Relaxed crystal structures

BaGeC2 (Cmcm), relaxed in r2SCAN:
{"group": "Cmcm", "cell": {"a": 4.273, "b": 31.622, "c": 4.938}, "sites": [["Ba", "4c", 0, 0.0915, 0.25], ["Ba", "4c", 0, 0.7053, 0.25], ["Ge", "4c", 0, 0.3717, 0.25], ["Ge", "4c", 0, 0.8235, 0.25], ["C", "8e", 0.1671, 0, 0], ["C", "8g", 0.3334, 0.0003, 0.25]]}

LiInC2 (R-3m), relaxed in r2SCAN:
{"group": "R-3m", "cell": {"a": 4.891, "c": 38.21}, "sites": [["Li", "6c", 0, 0, 0.0719], ["Li", "6c", 0, 0, 0.1508], ["In", "6c", 0, 0, 0.2306], ["In", "6c", 0, 0, 0.4566], ["C", "6c", 0, 0, 0.3336], ["C", "18h", 0.1669, 0.8331, 0.0001]]}

KC2Sb (Cmcm), relaxed in r2SCAN:
{"group": "Cmcm", "cell": {"a": 4.295, "b": 33.014, "c": 5.002}, "sites": [["K", "4c", 0, 0.0877, 0.25], ["K", "4c", 0, 0.7066, 0.25], ["Sb", "4c", 0, 0.3759, 0.25], ["Sb", "4c", 0, 0.8196, 0.25], ["C", "8e", 0.1671, 0, 0], ["C", "8g", 0.3334, 0, 0.25]]}

KC2As (Cmcm), relaxed in r2SCAN:
{"group": "Cmcm", "cell": {"a": 4.248, "b": 31.055, "c": 4.939}, "sites": [["K", "4c", 0, 0.0962, 0.25], ["K", "4c", 0, 0.7083, 0.25], ["As", "4c", 0, 0.3666, 0.25], ["As", "4c", 0, 0.8228, 0.25], ["C", "8e", 0.167, 0, 0], ["C", "8g", 0.3334, 0.0001, 0.25]]}

CsC2As (Cmcm), relaxed in r2SCAN:
{"group": "Cmcm", "cell": {"a": 4.269, "b": 36.215, "c": 4.968}, "sites": [["Cs", "4c", 0, 0.0914, 0.25], ["Cs", "4c", 0, 0.7115, 0.25], ["As", "4c", 0, 0.3632, 0.25], ["As", "4c", 0, 0.8275, 0.25], ["C", "8e", 0.1669, 0, 0], ["C", "8g", 0.3333, -0.0001, 0.25]]}

KC2Sb (P21/m), relaxed in r2SCAN:
{"group": "P2_1/m", "cell": {"a": 7.339, "b": 4.278, "c": 19.527, "beta": 91.84}, "sites": [["Sb", "2e", 0.1113, 0.25, 0.9756], ["Sb", "2e", 0.5011, 0.25, 0.23], ["Sb", "2e", 0.7143, 0.25, 0.7167], ["K", "2e", 0.6042, 0.25, 0.911], ["K", "2e", 0.2628, 0.25, 0.646], ["K", "2e", 0.9897, 0.25, 0.1718], ["C", "4f", 0.7498, 0.0834, 0.4995], ["C", "4f", 0.0834, 0.0834, 0.5001], ["C", "4f", 0.4167, 0.0835, 0.5001]]}

KC2Sb (Immm), relaxed in r2SCAN:
{"group": "Immm", "cell": {"a": 4.294, "b": 5.002, "c": 32.995}, "sites": [["K", "4i", 0, 0, 0.088], ["K", "4j", 0.5, 0, 0.2066], ["Sb", "4i", 0, 0, 0.3759], ["Sb", "4j", 0.5, 0, 0.3197], ["C", "4e", 0.3334, 0, 0], ["C", "4f", 0.3335, 0.5, 0], ["C", "8n", 0.1671, 0.2505, 0]]}
